Relaxed surfaces of NbCrO4 (Pbcn)

Miller indices refer to the conventional cell with roughly a = 4.5 Å, b = 11.7 Å, c = 4.8 Å. A slab's termination, or an adsorbate's site, needn't be the most stable one. Unless it was free, the lattice is the bulk crystal's, which may come from another functional.

A (001) slab (12 Cr, 12 Nb and 48 O atoms), relaxed in r2SCAN:
72
Lattice="4.5205 0 0 0 11.5467 0 0 0 28.6036" pbc="T T F"
O 0.489 3.338 7.25
O 1.771 9.112 7.25
O 1.098 0.495 7.387
O 1.162 6.269 7.387
Cr 0.007 4.913 8.212
Cr 2.254 10.686 8.212
Nb 0.222 1.815 8.278
Nb 2.038 7.589 8.278
O 3.259 0.697 8.91
O 3.521 6.47 8.91
O 3.331 3.605 9.079
O 3.45 9.378 9.079
O 1.021 5.008 9.813
O 1.239 10.782 9.813
O 1.199 2.121 9.857
O 1.061 7.894 9.857
Cr 2.292 0.703 10.626
Cr 4.489 6.477 10.626
Nb 2.324 3.783 10.655
Nb 4.456 9.557 10.655
O 3.269 2.19 11.474
O 3.386 5.092 11.485
O 3.511 7.963 11.474
O 3.395 10.865 11.485
O 1.175 0.687 12.255
O 0.977 3.565 12.258
O 1.085 6.46 12.255
O 1.284 9.339 12.258
Nb 0.052 1.979 13.083
Cr 4.508 5.034 13.104
Nb 2.209 7.752 13.083
Cr 2.272 10.808 13.104
O 3.348 0.722 13.899
O 3.458 3.594 13.931
O 3.433 6.496 13.899
O 3.322 9.368 13.931
O 1.198 2.18 14.672
O 1.087 5.052 14.705
O 1.062 7.953 14.672
O 1.173 10.825 14.705
Cr 2.248 0.74 15.499
Nb 2.312 3.795 15.52
Cr 0.012 6.513 15.499
Nb 4.469 9.569 15.52
O 3.237 2.209 16.345
O 3.435 5.088 16.349
O 3.544 7.982 16.345
O 3.345 10.861 16.349
O 1.126 0.683 17.119
O 1.009 3.584 17.129
O 1.135 6.456 17.119
O 1.251 9.358 17.129
Nb 0.064 1.991 17.948
Nb 2.196 7.764 17.948
Cr 0.032 5.071 17.977
Cr 2.228 10.844 17.977
O 3.459 3.654 18.746
O 3.321 9.427 18.746
O 3.282 0.766 18.791
O 3.499 6.539 18.791
O 1.071 2.169 19.524
O 1.19 7.943 19.524
O 0.999 5.077 19.693
O 1.261 10.85 19.693
Nb 2.482 3.959 20.325
Nb 4.299 9.732 20.325
Cr 2.267 0.862 20.391
Cr 4.514 6.635 20.391
O 3.358 5.279 21.216
O 3.423 11.052 21.216
O 2.749 2.436 21.354
O 4.032 8.209 21.354

A (111) slab (16 Cr, 16 Nb and 64 O atoms), relaxed in r2SCAN:
96
Lattice="6.636 0 0 3.0794 12.0116 0 0 0 27.262" pbc="T T F"
O 3.822 4.182 7.472
O 6.703 7.352 7.642
O 8.67 11.404 7.756
O 1.732 2.615 7.913
O 3.985 7.047 7.929
Cr 3.631 2.514 8.257
Cr 5.351 8.373 8.252
O 5.599 2.337 8.407
O 6.553 9.94 8.37
O 4 9.873 8.583
O 1.671 5.202 8.74
Nb 8.604 9.834 8.737
Nb 7.101 3.576 8.8
Nb 3.761 5.482 8.783
O 3.506 0.624 8.93
O 5.763 5.113 9.062
Cr 5.496 0.575 9.275
Cr 7.081 6.608 9.276
Nb 5.339 11.234 9.281
O 8.452 8.009 9.536
O 0.783 0.44 9.648
O 3.585 3.306 9.966
O 5.689 7.937 10.063
O 8.479 10.806 10.294
O 7.403 3.165 10.614
O 3.557 6.107 10.749
O 5.657 10.584 10.98
O 5.357 1.49 11.075
O 7.487 5.987 11.249
Cr 2.257 7.429 11.325
Cr 0.648 1.372 11.403
O 3.539 8.902 11.634
O 2.58 1.27 11.719
Nb 3.962 2.632 11.684
Nb 5.566 8.55 11.875
O 5.304 4.178 12.041
O 7.551 8.794 11.991
Nb 7.298 4.477 12.301
O 3.583 11.661 12.324
O 2.616 4.098 12.416
Nb 8.892 10.277 12.436
Cr 3.965 5.535 12.534
Cr 5.522 11.555 12.673
O 5.339 6.949 12.804
O 7.455 11.472 12.912
O 7.16 2.398 13.089
O 2.634 6.852 13.21
O 5.429 9.766 13.47
O 4.287 2.246 13.792
O 7.082 5.161 14.052
O 2.556 9.615 14.174
O 2.261 0.541 14.351
O 4.377 5.064 14.458
Cr 4.194 0.458 14.589
Cr 5.752 6.478 14.729
Nb 0.824 1.736 14.826
O 7.1 7.914 14.846
O 6.133 0.352 14.938
Nb 2.419 7.535 14.962
O 4.413 7.835 15.221
O 2.165 3.219 15.272
Nb 4.15 3.463 15.388
O 7.137 10.743 15.543
O 6.177 3.11 15.629
Nb 5.754 9.381 15.579
Cr 7.459 4.584 15.937
Cr 9.068 10.641 15.86
O 2.229 6.026 16.013
O 4.359 10.523 16.187
O 4.06 1.429 16.283
O 6.159 5.906 16.514
O 2.313 8.847 16.648
O 1.237 1.207 16.969
O 4.028 4.076 17.199
O 6.132 8.707 17.296
O 8.933 11.572 17.614
O 1.265 4.004 17.727
Nb 4.377 0.779 17.981
Cr 2.635 5.404 17.986
Cr 4.221 11.438 17.987
O 3.953 6.9 18.2
O 6.21 11.389 18.333
Nb 1.112 2.179 18.526
Nb 5.955 6.531 18.48
O 8.045 6.811 18.522
Nb 2.616 8.437 18.463
O 5.716 2.14 18.68
O 3.163 2.073 18.893
O 4.118 9.676 18.856
Cr 4.366 3.64 19.011
Cr 6.085 9.499 19.006
O 5.731 4.966 19.334
O 7.984 9.398 19.35
O 1.047 0.609 19.507
O 3.013 4.66 19.62
O 5.894 7.831 19.791

A (110) slab (12 Cr, 12 Nb and 48 O atoms), relaxed in r2SCAN:
72
Lattice="4.8581 0 0 0 12.4001 0 0 0 27.0796" pbc="T T F"
O 3.496 3.325 7.086
O 3.791 9.525 7.086
Cr 3.722 1.578 7.746
Cr 3.565 7.778 7.746
O 3.063 5.967 7.772
O 4.224 12.167 7.772
O 2.079 1.272 8.498
O 0.35 7.472 8.498
Nb 3.428 4.382 8.63
Nb 3.859 10.582 8.63
O 4.502 2.508 9.138
O 2.785 8.708 9.138
O 1.929 3.779 9.598
O 0.5 9.98 9.598
Nb 1.229 1.772 10.063
O 4.482 5.126 10.118
Nb 1.2 7.972 10.063
O 2.805 11.326 10.118
O 0.376 0.169 10.603
O 2.053 6.369 10.603
Cr 1.177 4.678 11.163
Cr 1.252 10.878 11.163
O 2.792 1.595 11.282
O 4.495 7.795 11.282
O 0.397 2.955 11.635
O 2.032 9.155 11.635
Cr 3.649 6.042 11.68
Cr 3.638 12.242 11.68
O 2.835 4.299 12.164
O 4.452 10.499 12.164
O 0.405 5.628 12.699
O 2.024 11.828 12.699
Nb 3.674 2.7 12.815
Nb 3.614 8.9 12.815
O 4.491 0.83 13.164
O 2.796 7.03 13.164
O 2.062 2.078 13.911
O 0.367 8.278 13.911
Nb 1.245 0.208 14.26
Nb 1.184 6.408 14.26
O 4.453 3.48 14.376
O 2.834 9.68 14.376
O 2.023 4.809 14.911
O 0.406 11.009 14.911
Cr 1.209 3.066 15.395
O 4.461 6.153 15.44
Cr 1.22 9.266 15.395
O 2.827 12.354 15.44
O 0.363 1.313 15.793
O 2.066 7.513 15.793
Cr 3.681 4.43 15.912
Cr 3.606 10.63 15.912
O 2.805 2.739 16.472
O 4.482 8.939 16.472
Nb 3.659 1.137 17.012
O 0.376 3.983 16.957
Nb 3.629 7.337 17.012
O 2.053 10.183 16.957
O 2.929 5.329 17.477
O 4.358 11.529 17.477
O 2.073 0.401 17.937
O 0.356 6.601 17.937
Nb 1.43 4.727 18.445
Nb 0.999 10.927 18.445
O 4.508 1.636 18.577
O 2.779 7.836 18.577
Cr 1.293 1.331 19.329
O 1.794 3.142 19.303
Cr 1.136 7.531 19.329
O 0.635 9.342 19.303
O 1.362 5.784 19.989
O 1.067 11.984 19.989

A (101) slab (16 Cr, 16 Nb and 64 O atoms), relaxed in r2SCAN:
96
Lattice="6.636 0 0 0 11.5467 0 0 0 29.0186" pbc="T T F"
O 5.225 9.188 7.571
O 0.215 7.158 8.07
O 2.571 8.439 8.216
O 3.594 11.134 8.234
O 3.841 6.129 8.331
Cr 1.984 6.64 8.629
Nb 5.196 7.627 8.587
Cr 5.361 10.664 8.734
O 1.153 4.948 8.796
O 0.648 10.915 8.845
Nb 2.333 10.072 8.975
O 0.779 2.213 9.153
O 5.283 0.782 9.904
O 5.218 3.619 9.976
O 5.332 9.238 10.021
Nb 0.646 3.799 10.074
Cr 3.986 5.188 10.18
O 5.386 6.483 10.219
Cr 0.588 0.781 10.321
O 2.76 3.555 10.364
O 2.569 6.657 10.476
O 2.565 0.682 10.592
Nb 4.006 2.072 10.56
O 2.573 9.441 10.764
O 0.535 2.149 11.725
O 0.5 5.011 11.742
O 0.474 10.811 11.678
O 0.436 7.962 11.845
Cr 5.819 6.449 12.012
Nb 5.773 9.518 12.046
Nb 2.485 7.754 12.097
Cr 2.429 10.841 12.079
O 4.378 5.01 12.183
O 4.436 7.908 12.241
O 4.369 10.842 12.334
O 4.343 2.162 12.374
O 2.338 9.338 13.329
O 2.298 0.734 13.412
O 2.234 6.458 13.437
O 2.246 3.56 13.487
Nb 0.875 2 13.585
Cr 0.916 4.999 13.611
Cr 4.219 0.715 13.719
Nb 4.223 3.89 13.703
O 6.193 3.591 13.867
O 6.152 0.697 13.983
O 6.2 6.408 13.951
O 6.059 9.337 14.013
O 4.134 2.211 15.008
O 4.041 10.851 15.037
O 3.993 5.14 15.07
O 4 7.957 15.154
Nb 5.97 7.658 15.317
Cr 5.975 10.833 15.302
Cr 2.642 6.549 15.41
Nb 2.682 9.548 15.436
O 1.311 7.988 15.534
O 1.323 5.09 15.584
O 1.26 10.814 15.609
O 1.22 2.209 15.692
O 5.85 9.386 16.646
O 5.824 0.705 16.687
O 5.757 3.64 16.78
O 5.816 6.538 16.838
Cr 1.128 0.706 16.942
Nb 1.073 3.794 16.924
Nb 4.421 2.03 16.975
Cr 4.375 5.099 17.008
O 3.121 3.586 17.176
O 3.084 0.737 17.342
O 3.058 6.537 17.279
O 3.022 9.399 17.295
O 0.984 2.107 18.257
O 0.993 10.865 18.429
O 0.989 4.891 18.544
Nb 6.187 9.476 18.461
O 0.798 7.993 18.657
Cr 2.969 10.767 18.699
O 4.808 5.064 18.802
Cr 6.207 6.36 18.84
Nb 2.911 7.749 18.947
O 4.862 2.31 18.999
O 4.975 7.928 19.044
O 4.91 10.766 19.116
O 2.778 9.335 19.868
Nb 1.224 1.477 20.046
O 2.909 0.633 20.176
O 2.405 6.6 20.225
Cr 4.833 0.884 20.287
Nb 4.997 3.92 20.433
Cr 1.573 4.908 20.392
O 6.351 5.419 20.69
O 6.599 0.414 20.786
O 0.985 3.109 20.804
O 3.341 4.389 20.949
O 4.969 2.359 21.449
